Relaxed crystal structures

V3N2 (R-3c), relaxed in r2SCAN+rVV10:
{"group": "R-3c", "cell": {"a": 4.848, "c": 14.235}, "sites": [["V", "18e", 0.323, 0, 0.25], ["N", "12c", 0, 0, 0.1585]]}

V2Ru (I4/mmm), relaxed in r2SCAN+rVV10:
{"group": "I4/mmm", "cell": {"a": 2.954, "c": 9.003}, "sites": [["V", "4e", 0, 0, 0.331], ["Ru", "2a", 0, 0, 0]]}

V3Si (Pm-3n), relaxed in r2SCAN+rVV10:
{"group": "Pm-3n", "cell": {"a": 4.668}, "sites": [["V", "6c", 0.25, 0, 0.5], ["Si", "2a", 0, 0, 0]]}

MgV2Ru3 (P4/mmm), relaxed in r2SCAN+rVV10:
{"group": "P4/mmm", "cell": {"a": 2.991, "c": 9.246}, "sites": [["Mg", "1a", 0, 0, 0], ["V", "2g", 0, 0, 0.3314], ["Ru", "1d", 0.5, 0.5, 0.5], ["Ru", "2h", 0.5, 0.5, 0.1896]]}

MgV2Ru3 (P-3m1), relaxed in r2SCAN+rVV10:
{"group": "P-3m1", "cell": {"a": 4.224, "c": 5.235}, "sites": [["Mg", "1a", 0, 0, 0], ["V", "2d", "1/3", "2/3", 0.3238], ["Ru", "1b", 0, 0, 0.5], ["Ru", "2d", "1/3", "2/3", 0.8204]]}

Ta2V3Ru (R-3m), relaxed in r2SCAN+rVV10:
{"group": "R-3m", "cell": {"a": 5.031, "c": 12.229}, "sites": [["Ta", "6c", 0, 0, 0.3741], ["V", "9d", 0.5, 0, 0.5], ["Ru", "3a", 0, 0, 0]]}

Ta2V3Ru (P-3m1), relaxed in r2SCAN+rVV10:
{"group": "P-3m1", "cell": {"a": 4.373, "c": 5.294}, "sites": [["Ru", "1a", 0, 0, 0], ["Ta", "2d", "1/3", "2/3", 0.3366], ["V", "1b", 0, 0, 0.5], ["V", "2d", "1/3", "2/3", 0.8387]]}

Ta2V3Ru (P63/mmc), relaxed in r2SCAN+rVV10:
{"group": "P6_3/mmc", "cell": {"a": 5.013, "c": 8.219}, "sites": [["Ta", "4f", "1/3", "2/3", 0.0583], ["Ru", "2a", 0, 0, 0], ["V", "6h", 0.8296, 0.6592, 0.25]]}

TaV2 (P63/mmc), no spin, relaxed in r2SCAN+rVV10:
{"group": "P6_3/mmc", "cell": {"a": 5.054, "c": 8.027}, "sites": [["Ta", "4f", "1/3", "2/3", 0.0619], ["V", "2a", 0, 0, 0], ["V", "6h", 0.8302, 0.6604, 0.25]]}
